Relaxed crystal structures

NiHf23N12 (Pmm2), relaxed in r2SCAN:
{"group": "Pmm2", "cell": {"a": 7.525, "b": 9.708, "c": 7.486}, "sites": [["Ni", "1a", 0, 0, 0], ["Hf", "1a", 0, 0, 0.4013], ["Hf", "1c", 0.5, 0, 0.4954], ["Hf", "1c", 0.5, 0, 0.9026], ["Hf", "2f", 0.204, 0.5, 0.7055], ["Hf", "2f", 0.2955, 0.5, 0.2048], ["Hf", "2g", 0, 0.3365, 0.0055], ["Hf", "2g", 0, 0.3365, 0.4151], ["Hf", "2h", 0.5, 0.3307, 0.9072], ["Hf", "2h", 0.5, 0.3323, 0.4989], ["Hf", "4i", 0.2038, 0.1618, 0.7091], ["Hf", "4i", 0.2926, 0.167, 0.1973], ["N", "1a", 0, 0, 0.7187], ["N", "1b", 0, 0.5, 0.2083], ["N", "1c", 0.5, 0, 0.195], ["N", "1d", 0.5, 0.5, 0.7032], ["N", "2g", 0, 0.1615, 0.1982], ["N", "2g", 0, 0.3287, 0.7126], ["N", "2h", 0.5, 0.1674, 0.6973], ["N", "2h", 0.5, 0.3322, 0.2027]]}

AuHf23N12 (Pmm2), relaxed in r2SCAN:
{"group": "Pmm2", "cell": {"a": 7.472, "b": 9.773, "c": 7.609}, "sites": [["Au", "1a", 0, 0, 0], ["Hf", "1a", 0, 0, 0.3945], ["Hf", "1c", 0.5, 0, 0.5035], ["Hf", "1c", 0.5, 0, 0.9142], ["Hf", "2f", 0.2046, 0.5, 0.7284], ["Hf", "2f", 0.298, 0.5, 0.2152], ["Hf", "2g", 0, 0.3362, 0.0191], ["Hf", "2g", 0, 0.3441, 0.4315], ["Hf", "2h", 0.5, 0.3307, 0.9204], ["Hf", "2h", 0.5, 0.332, 0.512], ["Hf", "4i", 0.2051, 0.1632, 0.7233], ["Hf", "4i", 0.2942, 0.1684, 0.2118], ["N", "1a", 0, 0, 0.6721], ["N", "1b", 0, 0.5, 0.2243], ["N", "1c", 0.5, 0, 0.2033], ["N", "1d", 0.5, 0.5, 0.7157], ["N", "2g", 0, 0.1852, 0.2505], ["N", "2g", 0, 0.3277, 0.726], ["N", "2h", 0.5, 0.1667, 0.7101], ["N", "2h", 0.5, 0.3319, 0.2156]]}

GaHf23N12 (Pmm2), relaxed in r2SCAN:
{"group": "Pmm2", "cell": {"a": 7.483, "b": 9.753, "c": 7.573}, "sites": [["Ga", "1a", 0, 0, 0], ["Hf", "1a", 0, 0, 0.4234], ["Hf", "1c", 0.5, 0, 0.52], ["Hf", "1c", 0.5, 0, 0.9286], ["Hf", "2f", 0.2054, 0.5, 0.7404], ["Hf", "2f", 0.2969, 0.5, 0.2296], ["Hf", "2g", 0, 0.3334, 0.0321], ["Hf", "2g", 0, 0.3396, 0.4441], ["Hf", "2h", 0.5, 0.3321, 0.9355], ["Hf", "2h", 0.5, 0.3325, 0.5262], ["Hf", "4i", 0.2048, 0.1645, 0.7374], ["Hf", "4i", 0.2927, 0.1668, 0.2261], ["N", "1a", 0, 0, 0.709], ["N", "1b", 0, 0.5, 0.2383], ["N", "1c", 0.5, 0, 0.2188], ["N", "1d", 0.5, 0.5, 0.7295], ["N", "2g", 0, 0.1793, 0.2555], ["N", "2g", 0, 0.3316, 0.7393], ["N", "2h", 0.5, 0.1666, 0.7248], ["N", "2h", 0.5, 0.3315, 0.2309]]}

GaHf23N12 (Pmm2), relaxed in PBEsol:
{"group": "Pmm2", "cell": {"a": 7.439, "b": 9.68, "c": 7.531}, "sites": [["Ga", "1a", 0, 0, 0], ["Hf", "1a", 0, 0, 0.4218], ["Hf", "1c", 0.5, 0, 0.5172], ["Hf", "1c", 0.5, 0, 0.9274], ["Hf", "2f", 0.2053, 0.5, 0.7362], ["Hf", "2f", 0.2964, 0.5, 0.2272], ["Hf", "2g", 0, 0.3328, 0.0287], ["Hf", "2g", 0, 0.3392, 0.4411], ["Hf", "2h", 0.5, 0.3324, 0.9328], ["Hf", "2h", 0.5, 0.3327, 0.5231], ["Hf", "4i", 0.2044, 0.1647, 0.733], ["Hf", "4i", 0.293, 0.1669, 0.2234], ["N", "1a", 0, 0, 0.7073], ["N", "1b", 0, 0.5, 0.234], ["N", "1c", 0.5, 0, 0.2178], ["N", "1d", 0.5, 0.5, 0.7268], ["N", "2g", 0, 0.1779, 0.2493], ["N", "2g", 0, 0.3322, 0.736], ["N", "2h", 0.5, 0.1664, 0.7227], ["N", "2h", 0.5, 0.3317, 0.2282]]}

Hf23IrN12 (Pmm2), no spin, relaxed in r2SCAN:
{"group": "Pmm2", "cell": {"a": 7.527, "b": 9.703, "c": 7.495}, "sites": [["Ir", "1a", 0, 0, 0.0032], ["Hf", "1a", 0, 0, 0.4164], ["Hf", "1c", 0.5, 0, 0.5087], ["Hf", "1c", 0.5, 0, 0.9175], ["Hf", "2f", 0.2041, 0.5, 0.7207], ["Hf", "2f", 0.2952, 0.5, 0.2175], ["Hf", "2g", 0, 0.3357, 0.0179], ["Hf", "2g", 0, 0.3373, 0.4281], ["Hf", "2h", 0.5, 0.3309, 0.9205], ["Hf", "2h", 0.5, 0.3327, 0.5118], ["Hf", "4i", 0.2052, 0.1639, 0.725], ["Hf", "4i", 0.2932, 0.1671, 0.2105], ["N", "1a", 0, 0, 0.7204], ["N", "1b", 0, 0.5, 0.2216], ["N", "1c", 0.5, 0, 0.2089], ["N", "1d", 0.5, 0.5, 0.7167], ["N", "2g", 0, 0.1632, 0.2203], ["N", "2g", 0, 0.3287, 0.7247], ["N", "2h", 0.5, 0.1673, 0.7097], ["N", "2h", 0.5, 0.3324, 0.2156]]}

PdHf23N12 (Pmm2), no spin, relaxed in r2SCAN:
{"group": "Pmm2", "cell": {"a": 7.517, "b": 9.724, "c": 7.54}, "sites": [["Pd", "1a", 0, 0, 0.0073], ["Hf", "1a", 0, 0, 0.4068], ["Hf", "1c", 0.5, 0, 0.5073], ["Hf", "1c", 0.5, 0, 0.9153], ["Hf", "2f", 0.2041, 0.5, 0.7208], ["Hf", "2f", 0.2961, 0.5, 0.2173], ["Hf", "2g", 0, 0.337, 0.0188], ["Hf", "2g", 0, 0.339, 0.4295], ["Hf", "2h", 0.5, 0.3303, 0.9198], ["Hf", "2h", 0.5, 0.3327, 0.5119], ["Hf", "4i", 0.2045, 0.1626, 0.7179], ["Hf", "4i", 0.2943, 0.1683, 0.2127], ["N", "1a", 0, 0, 0.7106], ["N", "1b", 0, 0.5, 0.2215], ["N", "1c", 0.5, 0, 0.2066], ["N", "1d", 0.5, 0.5, 0.7172], ["N", "2g", 0, 0.1704, 0.2243], ["N", "2g", 0, 0.3278, 0.7266], ["N", "2h", 0.5, 0.1675, 0.7099], ["N", "2h", 0.5, 0.3327, 0.2156]]}

Hf23VN12 (Pmm2), no spin, relaxed in r2SCAN:
{"group": "Pmm2", "cell": {"a": 7.535, "b": 9.704, "c": 7.469}, "sites": [["V", "1a", 0, 0, 0.0069], ["Hf", "1a", 0, 0, 0.4075], ["Hf", "1c", 0.5, 0, 0.498], ["Hf", "1c", 0.5, 0, 0.9063], ["Hf", "2f", 0.204, 0.5, 0.7041], ["Hf", "2f", 0.295, 0.5, 0.203], ["Hf", "2g", 0, 0.3335, 0.0011], ["Hf", "2g", 0, 0.332, 0.4085], ["Hf", "2h", 0.5, 0.3333, 0.9074], ["Hf", "2h", 0.5, 0.3324, 0.4983], ["Hf", "4i", 0.2039, 0.1641, 0.7113], ["Hf", "4i", 0.293, 0.1654, 0.1974], ["N", "1a", 0, 0, 0.7185], ["N", "1b", 0, 0.5, 0.2048], ["N", "1c", 0.5, 0, 0.2007], ["N", "1d", 0.5, 0.5, 0.7018], ["N", "2g", 0, 0.1613, 0.1996], ["N", "2g", 0, 0.331, 0.7055], ["N", "2h", 0.5, 0.1668, 0.701], ["N", "2h", 0.5, 0.3323, 0.2026]]}

CdHf23N12 (Pmm2), no spin, relaxed in r2SCAN:
{"group": "Pmm2", "cell": {"a": 7.482, "b": 9.762, "c": 7.612}, "sites": [["Cd", "1a", 0, 0, 0.0145], ["Hf", "1a", 0, 0, 0.4231], ["Hf", "1c", 0.5, 0, 0.5216], ["Hf", "1c", 0.5, 0, 0.9321], ["Hf", "2f", 0.2045, 0.5, 0.738], ["Hf", "2f", 0.2967, 0.5, 0.231], ["Hf", "2g", 0, 0.3356, 0.0308], ["Hf", "2g", 0, 0.3396, 0.4428], ["Hf", "2h", 0.5, 0.3314, 0.9356], ["Hf", "2h", 0.5, 0.3331, 0.5271], ["Hf", "4i", 0.2045, 0.1651, 0.7308], ["Hf", "4i", 0.2949, 0.1688, 0.2297], ["N", "1a", 0, 0, 0.7023], ["N", "1b", 0, 0.5, 0.2368], ["N", "1c", 0.5, 0, 0.2225], ["N", "1d", 0.5, 0.5, 0.7312], ["N", "2g", 0, 0.1777, 0.2527], ["N", "2g", 0, 0.3318, 0.7385], ["N", "2h", 0.5, 0.1666, 0.7263], ["N", "2h", 0.5, 0.3325, 0.2315]]}

AgHf23N12 (Pmm2), relaxed in PBEsol:
{"group": "Pmm2", "cell": {"a": 7.44, "b": 9.688, "c": 7.545}, "sites": [["Ag", "1a", 0, 0, 0], ["Hf", "1a", 0, 0, 0.4011], ["Hf", "1c", 0.5, 0, 0.5019], ["Hf", "1c", 0.5, 0, 0.9127], ["Hf", "2f", 0.2037, 0.5, 0.7175], ["Hf", "2f", 0.2967, 0.5, 0.2125], ["Hf", "2g", 0, 0.3363, 0.0122], ["Hf", "2g", 0, 0.3396, 0.4244], ["Hf", "2h", 0.5, 0.331, 0.9159], ["Hf", "2h", 0.5, 0.3328, 0.5072], ["Hf", "4i", 0.2038, 0.1635, 0.7117], ["Hf", "4i", 0.2944, 0.1682, 0.2091], ["N", "1a", 0, 0, 0.6886], ["N", "1b", 0, 0.5, 0.2169], ["N", "1c", 0.5, 0, 0.2034], ["N", "1d", 0.5, 0.5, 0.7124], ["N", "2g", 0, 0.1768, 0.2288], ["N", "2g", 0, 0.3303, 0.7201], ["N", "2h", 0.5, 0.1671, 0.7068], ["N", "2h", 0.5, 0.3324, 0.2115]]}

AlHf23N12 (Pmm2), relaxed in PBEsol:
{"group": "Pmm2", "cell": {"a": 7.462, "b": 9.654, "c": 7.479}, "sites": [["Al", "1a", 0, 0, 0], ["Hf", "1a", 0, 0, 0.4171], ["Hf", "1c", 0.5, 0, 0.5044], ["Hf", "1c", 0.5, 0, 0.9146], ["Hf", "2f", 0.2047, 0.5, 0.7135], ["Hf", "2f", 0.2952, 0.5, 0.211], ["Hf", "2g", 0, 0.3325, 0.0092], ["Hf", "2g", 0, 0.3342, 0.4193], ["Hf", "2h", 0.5, 0.3327, 0.5063], ["Hf", "2h", 0.5, 0.333, 0.9156], ["Hf", "4i", 0.2039, 0.1648, 0.7164], ["Hf", "4i", 0.2935, 0.1665, 0.2063], ["N", "1a", 0, 0, 0.7142], ["N", "1b", 0, 0.5, 0.214], ["N", "1c", 0.5, 0, 0.207], ["N", "1d", 0.5, 0.5, 0.7098], ["N", "2g", 0, 0.1644, 0.2147], ["N", "2g", 0, 0.3328, 0.715], ["N", "2h", 0.5, 0.1665, 0.7081], ["N", "2h", 0.5, 0.3322, 0.211]]}

CaHf23N12 (Pmm2), relaxed in PBEsol:
{"group": "Pmm2", "cell": {"a": 7.472, "b": 9.711, "c": 7.552}, "sites": [["Ca", "1a", 0, 0, 0], ["Hf", "1a", 0, 0, 0.4075], ["Hf", "1c", 0.5, 0, 0.5026], ["Hf", "1c", 0.5, 0, 0.9113], ["Hf", "2f", 0.2046, 0.5, 0.7113], ["Hf", "2f", 0.2967, 0.5, 0.2112], ["Hf", "2g", 0, 0.3369, 0.008], ["Hf", "2g", 0, 0.3368, 0.4179], ["Hf", "2h", 0.5, 0.3307, 0.9141], ["Hf", "2h", 0.5, 0.334, 0.5057], ["Hf", "4i", 0.2044, 0.1662, 0.7017], ["Hf", "4i", 0.2959, 0.1691, 0.2131], ["N", "1a", 0, 0, 0.6963], ["N", "1b", 0, 0.5, 0.2111], ["N", "1c", 0.5, 0, 0.2056], ["N", "1d", 0.5, 0.5, 0.7123], ["N", "2g", 0, 0.173, 0.2148], ["N", "2g", 0, 0.3324, 0.7136], ["N", "2h", 0.5, 0.1667, 0.7079], ["N", "2h", 0.5, 0.3335, 0.2101]]}

Hf23TiN12 (Pmm2), relaxed in r2SCAN:
{"group": "Pmm2", "cell": {"a": 7.534, "b": 9.721, "c": 7.496}, "sites": [["Hf", "1a", 0, 0, 0], ["Hf", "1a", 0, 0, 0.4081], ["Hf", "1c", 0.5, 0, 0.4998], ["Hf", "2f", 0.2047, 0.5, 0.7033], ["Hf", "2f", 0.2961, 0.5, 0.2036], ["Hf", "2g", 0, 0.3329, 0.4079], ["Hf", "2g", 0, 0.3333, 0.9994], ["Hf", "2h", 0.5, 0.3324, 0.4989], ["Hf", "2h", 0.5, 0.333, 0.9064], ["Hf", "4i", 0.2056, 0.1661, 0.7065], ["Hf", "4i", 0.2963, 0.1648, 0.1997], ["Ti", "1c", 0.5, 0, 0.9024], ["N", "1a", 0, 0, 0.705], ["N", "1b", 0, 0.5, 0.2042], ["N", "1c", 0.5, 0, 0.1943], ["N", "1d", 0.5, 0.5, 0.703], ["N", "2g", 0, 0.1667, 0.2046], ["N", "2g", 0, 0.3327, 0.7039], ["N", "2h", 0.5, 0.163, 0.7072], ["N", "2h", 0.5, 0.3319, 0.2021]]}

PtHf23N12 (Pmm2), relaxed in r2SCAN:
{"group": "Pmm2", "cell": {"a": 7.522, "b": 9.717, "c": 7.532}, "sites": [["Pt", "1a", 0, 0, 0], ["Hf", "1a", 0, 0, 0.4027], ["Hf", "1c", 0.5, 0, 0.5017], ["Hf", "1c", 0.5, 0, 0.9093], ["Hf", "2f", 0.204, 0.5, 0.7158], ["Hf", "2f", 0.2962, 0.5, 0.2118], ["Hf", "2g", 0, 0.3368, 0.0133], ["Hf", "2g", 0, 0.3388, 0.4242], ["Hf", "2h", 0.5, 0.3308, 0.9145], ["Hf", "2h", 0.5, 0.3327, 0.5064], ["Hf", "4i", 0.2047, 0.1627, 0.7146], ["Hf", "4i", 0.2945, 0.168, 0.2063], ["N", "1a", 0, 0, 0.7073], ["N", "1b", 0, 0.5, 0.2161], ["N", "1c", 0.5, 0, 0.2008], ["N", "1d", 0.5, 0.5, 0.7113], ["N", "2g", 0, 0.1694, 0.2185], ["N", "2g", 0, 0.328, 0.7209], ["N", "2h", 0.5, 0.1677, 0.7039], ["N", "2h", 0.5, 0.3326, 0.21]]}

PtHf23N12 (Pmm2), no spin, relaxed in r2SCAN:
{"group": "Pmm2", "cell": {"a": 7.491, "b": 9.731, "c": 7.581}, "sites": [["Pt", "1a", 0, 0, 0.0153], ["Hf", "1a", 0, 0, 0.3906], ["Hf", "1c", 0.5, 0, 0.4999], ["Hf", "1c", 0.5, 0, 0.9106], ["Hf", "2f", 0.2042, 0.5, 0.7195], ["Hf", "2f", 0.2975, 0.5, 0.2101], ["Hf", "2g", 0, 0.3373, 0.0132], ["Hf", "2g", 0, 0.3427, 0.4241], ["Hf", "2h", 0.5, 0.3307, 0.9145], ["Hf", "2h", 0.5, 0.3312, 0.5069], ["Hf", "4i", 0.2039, 0.1613, 0.7235], ["Hf", "4i", 0.2948, 0.1683, 0.2052], ["N", "1a", 0, 0, 0.6683], ["N", "1b", 0, 0.5, 0.2178], ["N", "1c", 0.5, 0, 0.2007], ["N", "1d", 0.5, 0.5, 0.7091], ["N", "2g", 0, 0.179, 0.2324], ["N", "2g", 0, 0.3255, 0.7195], ["N", "2h", 0.5, 0.1667, 0.7051], ["N", "2h", 0.5, 0.3328, 0.2095]]}

MgHf23N12 (Pmm2), relaxed in r2SCAN:
{"group": "Pmm2", "cell": {"a": 7.508, "b": 9.743, "c": 7.541}, "sites": [["Mg", "1a", 0, 0, 0], ["Hf", "1a", 0, 0, 0.4098], ["Hf", "1c", 0.5, 0, 0.4998], ["Hf", "1c", 0.5, 0, 0.9094], ["Hf", "2f", 0.2045, 0.5, 0.7078], ["Hf", "2f", 0.2958, 0.5, 0.208], ["Hf", "2g", 0, 0.3351, 0.415], ["Hf", "2g", 0, 0.3358, 0.0055], ["Hf", "2h", 0.5, 0.3314, 0.911], ["Hf", "2h", 0.5, 0.333, 0.5025], ["Hf", "4i", 0.204, 0.1647, 0.7054], ["Hf", "4i", 0.2944, 0.168, 0.2056], ["N", "1a", 0, 0, 0.7091], ["N", "1b", 0, 0.5, 0.2086], ["N", "1c", 0.5, 0, 0.2017], ["N", "1d", 0.5, 0.5, 0.7078], ["N", "2g", 0, 0.1659, 0.2069], ["N", "2g", 0, 0.3321, 0.7118], ["N", "2h", 0.5, 0.1666, 0.7043], ["N", "2h", 0.5, 0.3328, 0.2067]]}

ZnHf23N12 (Pmm2), relaxed in r2SCAN:
{"group": "Pmm2", "cell": {"a": 7.483, "b": 9.742, "c": 7.567}, "sites": [["Zn", "1a", 0, 0, 0], ["Hf", "1a", 0, 0, 0.4175], ["Hf", "1c", 0.5, 0, 0.5129], ["Hf", "1c", 0.5, 0, 0.9225], ["Hf", "2f", 0.2043, 0.5, 0.7283], ["Hf", "2f", 0.2964, 0.5, 0.2216], ["Hf", "2g", 0, 0.3343, 0.0221], ["Hf", "2g", 0, 0.3381, 0.4334], ["Hf", "2h", 0.5, 0.3325, 0.5174], ["Hf", "2h", 0.5, 0.3319, 0.9264], ["Hf", "4i", 0.2038, 0.1639, 0.7266], ["Hf", "4i", 0.2933, 0.1673, 0.2171], ["N", "1a", 0, 0, 0.7053], ["N", "1b", 0, 0.5, 0.2278], ["N", "1c", 0.5, 0, 0.2131], ["N", "1d", 0.5, 0.5, 0.7207], ["N", "2g", 0, 0.1737, 0.2394], ["N", "2g", 0, 0.3317, 0.7294], ["N", "2h", 0.5, 0.1668, 0.717], ["N", "2h", 0.5, 0.3318, 0.222]]}

CuHf23N12 (Pmm2), relaxed in r2SCAN:
{"group": "Pmm2", "cell": {"a": 7.503, "b": 9.727, "c": 7.52}, "sites": [["Cu", "1a", 0, 0, 0], ["Hf", "1a", 0, 0, 0.4076], ["Hf", "1c", 0.5, 0, 0.5006], ["Hf", "1c", 0.5, 0, 0.9087], ["Hf", "2f", 0.204, 0.5, 0.7105], ["Hf", "2f", 0.296, 0.5, 0.21], ["Hf", "2g", 0, 0.3364, 0.0099], ["Hf", "2g", 0, 0.3365, 0.4205], ["Hf", "2h", 0.5, 0.3307, 0.9125], ["Hf", "2h", 0.5, 0.3324, 0.5039], ["Hf", "4i", 0.2035, 0.1625, 0.7101], ["Hf", "4i", 0.2929, 0.1671, 0.2042], ["N", "1a", 0, 0, 0.716], ["N", "1b", 0, 0.5, 0.2127], ["N", "1c", 0.5, 0, 0.2004], ["N", "1d", 0.5, 0.5, 0.709], ["N", "2g", 0, 0.1659, 0.2079], ["N", "2g", 0, 0.33, 0.7178], ["N", "2h", 0.5, 0.167, 0.7037], ["N", "2h", 0.5, 0.3321, 0.2081]]}

CuHf23N12 (Pmm2), no spin, relaxed in r2SCAN:
{"group": "Pmm2", "cell": {"a": 7.506, "b": 9.727, "c": 7.517}, "sites": [["Cu", "1a", 0, 0, 0.0073], ["Hf", "1a", 0, 0, 0.4154], ["Hf", "1c", 0.5, 0, 0.5084], ["Hf", "1c", 0.5, 0, 0.9166], ["Hf", "2f", 0.2042, 0.5, 0.7181], ["Hf", "2f", 0.2957, 0.5, 0.2175], ["Hf", "2g", 0, 0.3363, 0.0176], ["Hf", "2g", 0, 0.3367, 0.4281], ["Hf", "2h", 0.5, 0.3305, 0.9199], ["Hf", "2h", 0.5, 0.3324, 0.5117], ["Hf", "4i", 0.2036, 0.1627, 0.7178], ["Hf", "4i", 0.2926, 0.1672, 0.2118], ["N", "1a", 0, 0, 0.7238], ["N", "1b", 0, 0.5, 0.2206], ["N", "1c", 0.5, 0, 0.208], ["N", "1d", 0.5, 0.5, 0.7166], ["N", "2g", 0, 0.1656, 0.2157], ["N", "2g", 0, 0.3299, 0.7256], ["N", "2h", 0.5, 0.1669, 0.7112], ["N", "2h", 0.5, 0.3322, 0.2157]]}
